Relaxed structures from a DFT study of V on Si's site at the C core of the basal 30° Shockley partial in SiC (P63mc)

They can include metastable forms and reference structures, such as a clean host or a free molecule. Learned potentials proposed many of the starting structures, and made any amorphous part.

The defect in the dipole's cell (C448Si447V, charge -1, net moment 2 μB), relaxed in r2SCAN:
896
Lattice="19.1785 -20.1684 -0.681 18.2296 20.1684 0.7312 0 0 12.3107" pbc="T T T"
Si 20.817 -2.199 0.13
C 15.398 -0.328 0.078
C 17.268 -17.957 0.195
Si 20.838 -17.334 0.201
C 20.897 -5.353 0.24
Si 19.104 -4.728 0.225
C 19.052 -2.833 0.153
C 24.432 -2.8 0.184
Si 15.487 -2.216 0.182
Si 26.208 -2.137 0.196
C 15.552 -15.435 0.286
C 20.887 -15.442 0.254
Si 19.115 -14.81 0.262
C 19.14 -12.913 0.292
C 24.499 -12.921 0.32
Si 15.585 -12.288 0.324
Si 20.926 -12.29 0.294
C 15.593 -10.404 0.323
C 20.932 -10.398 0.304
Si 17.369 -9.772 0.301
Si 22.714 -9.763 0.326
C 12.033 -7.893 0.35
C 17.362 -7.879 0.282
C 22.706 -7.86 0.318
Si 15.581 -7.259 0.294
Si 20.918 -7.244 0.283
C 15.562 -5.375 0.264
Si 13.779 -4.752 0.3
Si 24.473 -4.696 0.278
C 13.739 -2.859 0.26
Si 10.25 -2.29 0.292
C 13.805 -12.905 0.363
C 10.257 -10.392 0.423
C 26.287 -10.401 0.389
Si 12.036 -9.774 0.372
Si 10.251 -7.282 0.41
Si 26.285 -7.211 0.394
C 10.248 -5.413 0.409
C 26.28 -5.299 0.36
Si 28.071 -9.767 0.456
C 28.066 -7.854 0.48
Si 8.479 -4.769 0.491
Si 29.895 -4.699 0.545
C 8.482 -2.888 0.533
C 31.673 -5.35 0.599
C 29.939 -2.801 0.605
C 3.217 -2.846 0.668
Si 5.002 -2.221 0.651
Si 31.753 -2.192 0.691
V 8.719 0.234 0.668
C 5.073 -0.33 0.755
C 31.879 -0.297 0.838
Si 3.33 0.31 0.781
Si 35.42 0.321 0.84
Si 30.142 0.344 0.911
C 3.426 2.202 0.883
C 30.202 2.242 1.026
Si 7.065 2.787 0.97
Si 33.74 2.845 0.963
C 7.082 4.698 1.012
Si 5.304 5.341 0.974
Si 7.111 7.861 1.048
C 8.864 2.22 1.077
Si 28.48 2.971 1.142
Si 10.696 5.3 1.138
Si 32.017 5.374 1.069
C 10.691 7.218 1.133
C 28.49 4.826 1.162
Si 26.71 5.42 1.239
C 26.708 7.296 1.23
Si 12.472 7.854 1.211
Si 28.488 7.905 1.17
C 12.465 9.756 1.22
Si 24.927 10.4 1.225
C 24.928 12.279 1.219
C 24.999 2.252 1.315
C 12.498 4.687 1.265
C 23.183 4.752 1.321
Si 16.076 5.35 1.329
Si 21.404 5.373 1.342
C 16.053 7.247 1.286
C 21.384 7.264 1.309
Si 17.828 7.876 1.305
Si 23.154 7.897 1.283
C 17.818 9.765 1.293
C 23.149 9.775 1.264
Si 14.249 10.39 1.264
Si 19.597 10.399 1.292
C 14.253 12.292 1.284
C 19.603 12.292 1.299
Si 12.473 12.923 1.251
Si 17.828 12.916 1.309
Si 23.158 12.909 1.268
C 17.852 14.805 1.341
C 23.172 14.787 1.3
Si 16.081 15.439 1.34
Si 21.411 15.432 1.337
Si 25.073 0.352 1.436
C 14.343 2.192 1.421
C 19.708 2.216 1.426
Si 12.522 2.785 1.356
Si 17.918 2.837 1.425
Si 23.224 2.865 1.37
C 17.866 4.727 1.358
C 16.131 17.334 1.402
Si 17.922 17.964 1.42
C 23.343 -0.297 1.525
Si 19.807 0.321 1.531
C 17.999 19.859 1.499
C 18.061 -0.321 1.569
Si 14.441 0.3 1.586
C 19.929 -17.958 1.726
Si 18.167 -17.329 1.742
C 16.393 -2.845 1.722
C 21.73 -2.822 1.692
Si 18.148 -2.209 1.679
Si 23.5 -2.182 1.687
C 12.651 -0.346 1.674
C 18.214 -15.439 1.796
Si 16.447 -14.806 1.825
Si 21.792 -14.814 1.803
C 21.817 -12.914 1.832
Si 18.252 -12.29 1.835
C 18.26 -10.401 1.839
Si 20.039 -9.768 1.839
C 14.694 -7.88 1.842
C 20.03 -7.871 1.824
Si 18.247 -7.252 1.814
C 18.225 -5.364 1.776
C 23.581 -5.334 1.819
Si 16.439 -4.737 1.785
Si 21.781 -4.718 1.773
C 27.207 -2.721 1.816
Si 12.819 -2.227 1.79
C 16.471 -12.913 1.854
Si 12.924 -12.275 1.912
Si 23.606 -12.293 1.856
C 12.928 -10.399 1.903
C 23.609 -10.394 1.873
Si 14.702 -9.77 1.864
Si 25.394 -9.759 1.918
C 25.387 -7.846 1.923
Si 12.911 -7.263 1.876
Si 23.597 -7.23 1.862
C 12.893 -5.378 1.856
Si 11.11 -4.748 1.927
Si 27.191 -4.654 1.905
C 11.062 -2.824 1.925
Si 9.364 -9.773 1.97
C 9.361 -7.9 1.955
Si 7.589 -7.272 2.016
Si 28.966 -7.223 2.037
C 7.597 -5.399 2.039
C 28.975 -5.317 2.053
Si 5.837 -4.747 2.103
Si 7.65 -2.233 2.131
Si 29.051 -2.159 2.145
Si 32.581 -4.722 2.162
C 5.866 -2.861 2.167
C 32.631 -2.825 2.229
Si 2.348 -2.207 2.219
Si 34.431 -2.201 2.269
C 7.726 -0.381 2.33
C 2.416 -0.313 2.299
Si 0.667 0.319 2.32
Si 6.004 0.289 2.307
Si 27.635 0.55 2.347
C 34.519 -0.306 2.368
Si 32.762 0.329 2.404
Si 4.343 2.823 2.443
C 29.273 -0.293 2.455
C 6.112 2.184 2.467
C 32.844 2.219 2.497
C 4.389 4.719 2.497
Si 31.092 2.861 2.566
C 31.125 4.75 2.614
Si 8.002 5.316 2.573
C 8.007 7.23 2.594
C 27.62 2.368 2.705
Si 9.782 2.761 2.652
C 9.8 4.678 2.659
Si 29.37 5.418 2.693
C 29.377 7.295 2.701
Si 9.793 7.852 2.662
C 9.788 9.76 2.685
Si 11.57 10.394 2.75
Si 25.852 2.918 2.824
C 25.828 4.79 2.797
Si 13.394 5.33 2.805
Si 24.054 5.397 2.844
C 13.376 7.234 2.766
C 24.043 7.281 2.82
Si 15.154 7.866 2.814
Si 20.493 7.885 2.846
Si 25.818 7.904 2.775
C 15.145 9.76 2.809
C 20.486 9.77 2.829
C 25.815 9.776 2.756
Si 16.926 10.395 2.83
Si 22.262 10.403 2.808
C 11.57 12.302 2.775
C 16.932 12.292 2.843
C 22.267 12.289 2.81
Si 15.153 12.916 2.832
Si 20.496 12.916 2.839
C 11.611 2.148 2.905
C 22.358 2.23 2.929
Si 15.239 2.823 2.948
C 15.192 4.715 2.869
C 20.528 4.736 2.893
Si 18.745 5.361 2.89
C 18.721 7.255 2.851
C 15.178 14.808 2.864
C 20.515 14.801 2.871
Si 18.75 15.437 2.889
C 18.793 17.33 2.948
C 26.054 -0.247 2.989
Si 22.446 0.335 3.044
C 17.04 2.207 2.973
Si 20.577 2.848 2.951
C 15.401 -0.333 3.119
C 20.701 -0.311 3.089
Si 17.147 0.31 3.081
C 19.051 -2.834 3.233
Si 15.488 -2.221 3.246
Si 20.814 -2.199 3.209
C 17.268 -17.956 3.272
Si 20.834 -17.332 3.278
C 20.885 -15.44 3.332
Si 19.113 -14.809 3.34
C 15.562 -5.376 3.338
C 20.896 -5.353 3.319
Si 19.104 -4.728 3.303
C 13.741 -2.865 3.316
C 24.448 -2.787 3.26
Si 26.236 -2.118 3.28
Si 11.776 0.261 3.279
C 15.552 -15.434 3.363
C 13.806 -12.904 3.44
C 19.14 -12.913 3.37
C 24.499 -12.92 3.398
Si 15.585 -12.288 3.4
Si 20.925 -12.29 3.372
C 15.592 -10.404 3.397
C 20.932 -10.397 3.382
Si 12.036 -9.774 3.447
Si 17.369 -9.772 3.378
Si 22.714 -9.763 3.404
C 12.033 -7.893 3.426
C 17.362 -7.879 3.358
C 22.705 -7.861 3.397
Si 15.581 -7.26 3.371
Si 20.918 -7.244 3.362
C 26.282 -5.299 3.436
Si 13.78 -4.755 3.372
Si 24.479 -4.69 3.355
C 10.257 -10.391 3.501
C 26.288 -10.4 3.468
Si 28.071 -9.767 3.534
Si 10.252 -7.284 3.477
Si 26.285 -7.211 3.471
C 10.248 -5.416 3.478
C 28.067 -7.853 3.557
Si 8.476 -4.786 3.578
Si 29.893 -4.7 3.628
C 8.474 -2.92 3.644
Si 10.222 -2.307 3.578
C 31.672 -5.349 3.677
C 3.215 -2.845 3.742
C 29.935 -2.803 3.695
Si 4.994 -2.214 3.723
Si 31.748 -2.187 3.776
C 5.05 -0.322 3.818
Si 3.315 0.314 3.85
C 31.859 -0.293 3.934
Si 8.571 0.266 3.868
Si 35.422 0.321 3.918
Si 30.102 0.352 4.006
C 3.419 2.206 3.96
Si 7.035 2.804 4.039
Si 33.74 2.846 4.04
C 8.813 2.15 4.115
C 30.204 2.24 4.11
C 7.081 4.701 4.089
Si 5.3 5.344 4.051
Si 32.018 5.374 4.146
Si 7.111 7.862 4.126
C 10.207 -0.501 4.158
Si 28.474 2.927 4.228
C 28.486 4.802 4.244
Si 10.702 5.311 4.215
C 10.694 7.225 4.214
Si 28.487 7.907 4.248
C 12.506 4.695 4.338
Si 26.712 5.415 4.317
C 26.71 7.293 4.307
Si 12.475 7.857 4.29
C 12.467 9.758 4.298
C 23.15 9.776 4.342
Si 14.249 10.391 4.342
Si 24.927 10.401 4.301
C 24.929 12.281 4.294
Si 12.472 12.924 4.328
Si 23.158 12.911 4.343
C 24.999 2.261 4.389
Si 12.538 2.799 4.428
Si 23.225 2.866 4.445
C 17.866 4.725 4.436
C 23.182 4.753 4.398
Si 16.076 5.348 4.407
Si 21.405 5.373 4.419
C 16.053 7.246 4.364
C 21.384 7.265 4.386
Si 17.827 7.876 4.383
Si 23.154 7.897 4.36
C 17.818 9.765 4.371
Si 19.597 10.399 4.37
C 14.254 12.293 4.362
C 19.603 12.292 4.377
Si 17.828 12.916 4.387
C 17.852 14.805 4.419
C 23.172 14.791 4.373
Si 16.082 15.438 4.418
Si 21.41 15.433 4.413
Si 25.113 0.369 4.497
C 14.361 2.194 4.494
C 19.706 2.215 4.505
Si 17.916 2.835 4.503
C 16.131 17.334 4.48
Si 17.922 17.964 4.498
C 18.043 -0.32 4.647
C 23.364 -0.289 4.585
Si 19.797 0.32 4.61
C 18 19.859 4.578
C 12.844 -0.365 4.732
Si 14.533 0.298 4.651
C 19.929 -17.959 4.805
Si 18.166 -17.329 4.821
Si 21.784 -4.716 4.849
C 16.384 -2.843 4.799
C 21.735 -2.82 4.766
Si 18.142 -2.209 4.756
Si 23.505 -2.174 4.76
C 18.214 -15.439 4.874
Si 16.446 -14.805 4.903
Si 21.79 -14.812 4.881
C 16.47 -12.912 4.932
C 21.817 -12.913 4.91
Si 18.251 -12.29 4.913
Si 23.607 -12.294 4.935
C 18.259 -10.401 4.917
Si 14.707 -9.777 4.941
Si 20.038 -9.768 4.917
C 14.706 -7.894 4.919
C 20.029 -7.872 4.902
Si 18.245 -7.252 4.891
Si 23.598 -7.23 4.938
C 12.928 -5.42 4.933
C 18.222 -5.364 4.853
C 23.583 -5.334 4.893
Si 16.435 -4.737 4.863
C 27.197 -2.731 4.897
Si 12.871 -2.259 4.864
Si 12.924 -12.274 4.988
C 12.929 -10.398 4.98
C 23.61 -10.395 4.951
Si 9.365 -9.771 5.048
Si 25.394 -9.76 4.996
C 9.364 -7.893 5.032
C 25.388 -7.846 5
Si 12.929 -7.285 4.953
Si 11.152 -4.835 5.003
Si 27.188 -4.658 4.983
C 11.166 -3.007 4.998
Si 7.587 -7.277 5.095
Si 28.965 -7.225 5.115
C 7.589 -5.408 5.119
C 28.973 -5.321 5.132
Si 5.829 -4.752 5.181
Si 32.583 -4.723 5.239
C 5.842 -2.868 5.244
Si 7.603 -2.244 5.198
Si 29.022 -2.148 5.224
C 32.636 -2.828 5.305
Si 2.352 -2.207 5.298
Si 34.433 -2.201 5.345
C 7.61 -0.354 5.331
C 2.423 -0.312 5.382
C 34.525 -0.306 5.443
Si 0.668 0.318 5.401
Si 5.923 0.302 5.384
C 29.161 -0.263 5.516
Si 32.773 0.331 5.473
C 6.098 2.191 5.542
Si 4.333 2.831 5.521
C 32.847 2.221 5.575
Si 31.096 2.863 5.641
C 4.387 4.722 5.574
Si 8.004 5.31 5.648
Si 9.797 2.741 5.703
C 9.8 4.659 5.719
C 31.126 4.751 5.691
C 8.009 7.225 5.671
Si 9.794 7.852 5.741
C 27.591 2.372 5.778
Si 29.372 5.42 5.762
C 13.376 7.232 5.845
C 29.377 7.296 5.775
C 9.787 9.759 5.764
C 25.816 9.777 5.832
Si 11.57 10.394 5.828
C 10.245 -0.516 5.902
Si 25.837 2.928 5.899
C 25.822 4.797 5.876
Si 13.394 5.327 5.886
Si 24.051 5.4 5.921
C 18.722 7.255 5.928
C 24.042 7.283 5.897
Si 15.154 7.866 5.892
Si 20.494 7.885 5.923
Si 25.818 7.904 5.852
C 15.144 9.76 5.887
C 20.486 9.77 5.907
Si 16.926 10.394 5.908
Si 22.263 10.403 5.886
C 11.569 12.302 5.853
C 16.932 12.291 5.921
C 22.268 12.291 5.887
Si 15.153 12.915 5.91
Si 20.496 12.916 5.916
C 15.178 14.807 5.942
C 20.517 14.802 5.948
C 25.948 -0.285 6.046
C 11.641 2.156 5.958
C 22.361 2.23 6.006
Si 15.238 2.823 6.029
Si 20.579 2.847 6.028
C 15.192 4.714 5.95
C 20.529 4.736 5.97
Si 18.746 5.361 5.967
Si 18.75 15.437 5.967
C 18.794 17.331 6.027
Si 22.458 0.335 6.111
Si 27.59 0.554 6.141
C 17.039 2.207 6.055
C 15.401 -0.33 6.228
C 20.709 -0.311 6.161
Si 11.871 0.263 6.189
Si 17.147 0.311 6.178
C 19.053 -2.834 6.307
C 24.432 -2.8 6.339
Si 15.492 -2.219 6.336
Si 20.817 -2.199 6.284
C 17.267 -17.957 6.351
Si 20.836 -17.333 6.358
C 15.551 -15.435 6.442
C 20.886 -15.442 6.41
Si 19.114 -14.809 6.418
C 19.14 -12.913 6.447
C 17.362 -7.88 6.437
Si 15.582 -7.261 6.449
Si 20.918 -7.244 6.439
C 15.564 -5.377 6.419
C 20.897 -5.353 6.395
Si 19.105 -4.729 6.38
Si 24.473 -4.696 6.433
C 13.746 -2.866 6.412
Si 26.208 -2.137 6.352
C 13.805 -12.905 6.518
C 24.502 -12.927 6.475
Si 15.585 -12.288 6.479
Si 20.926 -12.291 6.45
C 15.593 -10.405 6.478
C 20.932 -10.398 6.46
C 26.288 -10.402 6.545
Si 12.037 -9.775 6.527
Si 17.369 -9.772 6.456
Si 22.714 -9.763 6.482
C 12.034 -7.896 6.505
C 22.706 -7.861 6.474
C 26.28 -5.299 6.515
Si 13.782 -4.757 6.455
Si 10.251 -2.323 6.476
C 10.257 -10.393 6.578
Si 28.07 -9.767 6.612
C 28.066 -7.854 6.636
Si 10.252 -7.288 6.563
Si 26.284 -7.211 6.55
C 10.25 -5.421 6.562
Si 8.479 -4.786 6.644
Si 29.895 -4.699 6.701
C 8.488 -2.912 6.684
C 31.673 -5.35 6.754
C 3.217 -2.845 6.824
C 29.939 -2.801 6.76
Si 4.999 -2.22 6.809
Si 31.753 -2.192 6.847
Si 8.665 0.244 6.763
C 5.065 -0.328 6.917
Si 3.321 0.311 6.942
C 31.879 -0.297 6.994
Si 35.418 0.321 6.997
C 3.423 2.203 7.04
Si 30.142 0.344 7.066
Si 7.053 2.782 7.11
Si 33.739 2.845 7.119
Si 5.306 5.335 7.129
C 8.852 2.115 7.165
C 30.202 2.242 7.181
C 7.091 4.685 7.163
Si 32.017 5.374 7.224
Si 7.113 7.859 7.204
Si 28.48 2.971 7.297
C 28.49 4.826 7.317
Si 10.698 5.295 7.291
C 10.691 7.214 7.289
Si 28.488 7.904 7.325
C 12.501 4.686 7.419
Si 26.71 5.42 7.394
C 16.054 7.247 7.441
C 26.708 7.296 7.385
Si 12.473 7.853 7.367
Si 23.154 7.896 7.438
C 12.465 9.755 7.375
C 17.818 9.765 7.449
C 23.149 9.774 7.419
Si 14.249 10.39 7.42
Si 19.597 10.399 7.448
Si 24.926 10.399 7.379
C 14.253 12.292 7.439
C 24.927 12.277 7.373
Si 12.472 12.923 7.406
Si 23.159 12.91 7.422
C 24.999 2.252 7.47
Si 12.526 2.785 7.51
Si 23.224 2.865 7.526
C 17.867 4.727 7.513
C 23.183 4.752 7.476
Si 16.078 5.35 7.484
Si 21.404 5.372 7.497
C 21.384 7.264 7.464
Si 17.828 7.876 7.461
C 19.603 12.292 7.455
Si 17.828 12.915 7.465
C 17.851 14.805 7.496
C 23.173 14.791 7.454
Si 16.081 15.439 7.496
Si 21.41 15.432 7.493
Si 25.073 0.352 7.591
C 14.347 2.19 7.575
C 19.709 2.216 7.581
Si 17.92 2.837 7.58
C 16.129 17.334 7.558
Si 17.92 17.964 7.576
C 18.064 -0.321 7.722
C 23.343 -0.297 7.68
Si 14.46 0.296 7.742
Si 19.809 0.321 7.685
C 17.995 19.859 7.657
C 21.73 -2.822 7.847
Si 18.15 -2.21 7.834
Si 23.5 -2.182 7.843
C 12.683 -0.357 7.822
C 19.929 -17.959 7.882
Si 18.167 -17.329 7.898
C 18.226 -5.365 7.931
Si 16.441 -4.739 7.94
Si 21.781 -4.718 7.928
C 16.396 -2.847 7.876
Si 12.832 -2.239 7.943
C 18.215 -15.439 7.952
Si 16.447 -14.806 7.98
Si 21.795 -14.818 7.959
C 16.471 -12.913 8.009
C 21.819 -12.917 7.987
Si 18.252 -12.291 7.991
Si 23.608 -12.297 8.012
C 18.26 -10.402 7.994
C 23.61 -10.397 8.028
Si 14.703 -9.773 8.019
Si 20.039 -9.768 7.995
C 14.697 -7.884 7.997
C 20.031 -7.872 7.979
Si 12.915 -7.269 8.031
Si 18.248 -7.253 7.969
Si 23.597 -7.231 8.018
C 12.899 -5.387 8.011
C 23.581 -5.334 7.974
C 27.206 -2.721 7.972
Si 12.924 -12.276 8.067
C 12.928 -10.4 8.058
Si 9.364 -9.777 8.125
Si 25.394 -9.761 8.074
C 9.362 -7.905 8.108
C 25.387 -7.847 8.078
Si 11.117 -4.768 8.082
Si 27.191 -4.654 8.06
C 11.079 -2.856 8.074
Si 7.589 -7.279 8.171
Si 28.965 -7.224 8.192
C 7.597 -5.409 8.192
C 28.975 -5.317 8.208
Si 5.84 -4.75 8.258
Si 32.581 -4.722 8.317
C 5.876 -2.859 8.319
Si 7.669 -2.26 8.268
Si 29.051 -2.159 8.3
C 7.826 -0.372 8.344
C 32.631 -2.825 8.385
Si 2.347 -2.208 8.374
Si 34.431 -2.201 8.424
Si 6.03 0.279 8.447
C 2.412 -0.314 8.456
C 34.517 -0.306 8.524
Si 0.664 0.318 8.477
Si 27.635 0.55 8.503
C 29.273 -0.293 8.611
Si 32.761 0.329 8.56
C 6.13 2.171 8.617
Si 4.35 2.815 8.597
C 32.844 2.219 8.653
Si 31.092 2.861 8.722
C 4.396 4.711 8.652
Si 8.004 5.303 8.728
C 8.009 7.221 8.748
Si 9.786 2.716 8.798
C 9.795 4.643 8.796
C 31.125 4.75 8.769
Si 29.37 5.418 8.848
Si 9.793 7.848 8.817
C 9.787 9.757 8.84
C 27.62 2.368 8.86
C 13.377 7.232 8.921
C 29.377 7.294 8.856
Si 25.817 7.903 8.93
C 25.815 9.775 8.911
Si 11.569 10.392 8.905
C 11.569 12.301 8.93
C 11.619 2.133 9.049
Si 25.852 2.918 8.979
C 15.194 4.715 9.024
C 20.528 4.736 9.048
C 25.827 4.79 8.952
Si 13.395 5.328 8.96
Si 18.745 5.361 9.045
Si 24.054 5.397 8.999
C 18.722 7.255 9.006
C 24.043 7.281 8.975
Si 15.154 7.866 8.969
Si 20.494 7.884 9.001
C 15.144 9.76 8.964
C 20.486 9.77 8.985
Si 16.926 10.394 8.986
Si 22.262 10.402 8.963
C 16.932 12.291 8.999
C 22.267 12.289 8.964
Si 15.153 12.915 8.988
Si 20.496 12.915 8.994
C 15.177 14.808 9.02
C 20.515 14.801 9.025
Si 18.749 15.436 9.045
C 26.054 -0.247 9.145
C 17.043 2.207 9.128
C 22.358 2.23 9.084
Si 15.242 2.824 9.103
Si 20.578 2.847 9.106
C 18.792 17.329 9.103
C 20.701 -0.311 9.245
Si 17.155 0.311 9.236
Si 22.446 0.335 9.2
C 15.416 -0.333 9.273
C 17.268 -17.957 9.428
Si 20.84 -17.335 9.434
C 19.051 -2.834 9.389
C 24.448 -2.787 9.415
Si 15.492 -2.221 9.402
Si 20.814 -2.199 9.365
Si 26.236 -2.118 9.435
Si 11.813 0.243 9.413
C 15.552 -15.435 9.519
C 20.888 -15.443 9.487
Si 19.115 -14.81 9.495
C 19.141 -12.914 9.525
Si 20.927 -12.292 9.527
C 20.932 -10.399 9.537
Si 17.369 -9.772 9.533
C 17.363 -7.88 9.513
Si 15.583 -7.261 9.526
Si 20.918 -7.244 9.517
C 15.565 -5.377 9.494
C 20.896 -5.353 9.474
Si 13.783 -4.758 9.529
Si 19.104 -4.728 9.459
Si 24.479 -4.69 9.51
C 13.748 -2.869 9.471
C 13.806 -12.905 9.595
C 24.501 -12.926 9.553
Si 15.585 -12.289 9.555
C 15.593 -10.405 9.553
C 26.288 -10.403 9.622
Si 12.037 -9.776 9.603
Si 22.714 -9.764 9.559
C 12.035 -7.898 9.582
C 22.705 -7.862 9.552
Si 10.253 -7.293 9.632
Si 26.285 -7.212 9.626
C 10.251 -5.43 9.631
C 26.282 -5.299 9.591
C 10.257 -10.392 9.657
Si 28.071 -9.768 9.689
C 28.067 -7.854 9.712
Si 8.48 -4.799 9.728
Si 10.242 -2.338 9.709
C 31.672 -5.35 9.832
Si 29.893 -4.7 9.783
C 8.485 -2.939 9.783
C 3.217 -2.846 9.894
C 29.935 -2.803 9.85
Si 5 -2.22 9.878
Si 31.748 -2.187 9.932
C 5.071 -0.328 9.955
Si 8.614 0.227 9.998
Si 3.329 0.31 9.997
C 31.858 -0.293 10.09
Si 35.422 0.321 10.074
C 3.429 2.201 10.115
C 10.261 -0.537 10.221
Si 30.101 0.352 10.161
Si 7.051 2.785 10.201
Si 33.74 2.846 10.196
C 7.087 4.688 10.244
Si 5.306 5.336 10.208
C 8.827 2.12 10.27
C 30.204 2.24 10.265
Si 32.018 5.374 10.302
Si 7.113 7.858 10.281
Si 28.474 2.927 10.384
C 28.486 4.802 10.399
Si 10.699 5.295 10.365
C 10.692 7.214 10.363
Si 12.473 7.852 10.444
Si 28.487 7.906 10.403
C 24.999 2.261 10.544
C 12.505 4.689 10.489
Si 26.712 5.415 10.473
C 16.052 7.246 10.52
C 21.384 7.264 10.542
C 26.709 7.293 10.463
Si 17.827 7.876 10.539
Si 23.154 7.897 10.516
C 12.465 9.755 10.453
C 17.818 9.765 10.526
C 23.15 9.775 10.497
Si 14.249 10.39 10.497
Si 19.597 10.399 10.525
Si 24.927 10.4 10.457
C 14.253 12.292 10.517
C 19.603 12.292 10.533
C 24.929 12.28 10.451
Si 12.472 12.923 10.484
Si 17.828 12.915 10.543
Si 23.159 12.909 10.498
C 23.173 14.787 10.526
C 14.365 2.194 10.647
Si 12.538 2.792 10.582
Si 23.224 2.866 10.601
C 17.865 4.725 10.592
C 23.182 4.753 10.553
Si 16.075 5.348 10.563
Si 21.404 5.373 10.574
C 17.852 14.804 10.574
Si 16.082 15.438 10.574
Si 21.411 15.432 10.568
C 16.131 17.333 10.635
C 23.364 -0.289 10.74
Si 25.113 0.369 10.652
C 19.706 2.215 10.66
Si 17.916 2.835 10.659
Si 17.922 17.964 10.653
C 17.999 19.859 10.735
C 18.045 -0.319 10.806
Si 14.546 0.3 10.803
Si 19.798 0.32 10.766
C 21.734 -2.82 10.922
Si 18.142 -2.208 10.913
Si 23.505 -2.174 10.915
C 12.869 -0.36 10.875
C 19.933 -17.96 10.959
Si 18.169 -17.331 10.976
C 18.215 -15.44 11.029
Si 21.794 -14.815 11.037
Si 18.245 -7.252 11.047
C 18.222 -5.364 11.009
C 23.583 -5.334 11.049
Si 16.435 -4.736 11.019
Si 21.784 -4.716 11.005
C 16.384 -2.842 10.957
Si 12.868 -2.255 11.016
Si 16.447 -14.806 11.058
C 16.47 -12.913 11.087
C 21.818 -12.915 11.065
Si 12.924 -12.275 11.144
Si 18.252 -12.29 11.068
Si 23.607 -12.295 11.089
C 12.929 -10.398 11.136
C 18.259 -10.402 11.072
C 23.61 -10.395 11.105
Si 14.708 -9.778 11.097
Si 20.038 -9.768 11.072
C 14.707 -7.896 11.075
C 20.029 -7.872 11.057
Si 12.931 -7.288 11.109
Si 23.598 -7.23 11.093
C 12.931 -5.425 11.089
Si 27.188 -4.658 11.138
C 11.173 -3.028 11.141
C 27.197 -2.731 11.053
Si 9.366 -9.771 11.204
Si 25.394 -9.76 11.151
C 9.365 -7.894 11.189
C 25.388 -7.846 11.155
Si 11.155 -4.845 11.156
Si 7.589 -7.275 11.253
Si 28.965 -7.225 11.27
C 7.591 -5.406 11.276
C 28.973 -5.321 11.287
Si 5.827 -4.759 11.336
Si 7.601 -2.258 11.329
Si 32.583 -4.723 11.394
C 5.837 -2.884 11.397
Si 29.022 -2.148 11.379
C 7.606 -0.421 11.367
C 32.636 -2.828 11.46
Si 2.356 -2.208 11.451
Si 34.433 -2.201 11.5
C 2.433 -0.314 11.531
Si 5.964 0.284 11.534
C 34.525 -0.306 11.599
Si 0.675 0.317 11.553
Si 32.773 0.331 11.628
C 29.161 -0.263 11.672
C 6.116 2.179 11.702
C 32.848 2.22 11.73
Si 4.347 2.822 11.678
C 4.391 4.717 11.73
Si 31.096 2.863 11.796
C 31.126 4.751 11.846
Si 8.004 5.306 11.808
C 8.008 7.224 11.826
C 10.297 -0.549 11.888
C 27.591 2.372 11.933
Si 9.801 2.73 11.885
C 9.801 4.659 11.872
Si 29.372 5.42 11.918
C 29.377 7.296 11.931
Si 9.793 7.848 11.894
C 9.787 9.757 11.918
C 25.822 4.797 12.032
Si 13.391 5.324 12.041
C 13.374 7.23 12
Si 15.153 7.865 12.047
Si 25.818 7.904 12.007
C 15.144 9.759 12.042
C 25.816 9.777 11.988
Si 11.569 10.393 11.983
Si 22.263 10.403 12.041
C 11.569 12.301 12.008
C 22.268 12.29 12.042
C 11.648 2.158 12.113
Si 25.837 2.928 12.054
C 15.19 4.714 12.106
C 20.529 4.736 12.125
Si 18.746 5.361 12.123
Si 24.051 5.4 12.077
C 18.722 7.255 12.084
C 24.042 7.283 12.053
Si 20.494 7.885 12.079
C 20.486 9.77 12.062
Si 16.925 10.394 12.063
C 16.932 12.291 12.076
Si 15.153 12.915 12.065
Si 20.497 12.916 12.072
C 15.179 14.807 12.097
C 20.517 14.801 12.103
Si 18.751 15.437 12.122
C 25.948 -0.285 12.201
C 17.038 2.207 12.211
C 22.361 2.23 12.161
Si 15.235 2.823 12.185
Si 20.579 2.847 12.183
C 18.796 17.331 12.181
C 20.709 -0.311 12.318
Si 11.856 0.259 12.319
Si 17.145 0.312 12.337
Si 22.457 0.335 12.267
Si 27.59 0.553 12.297
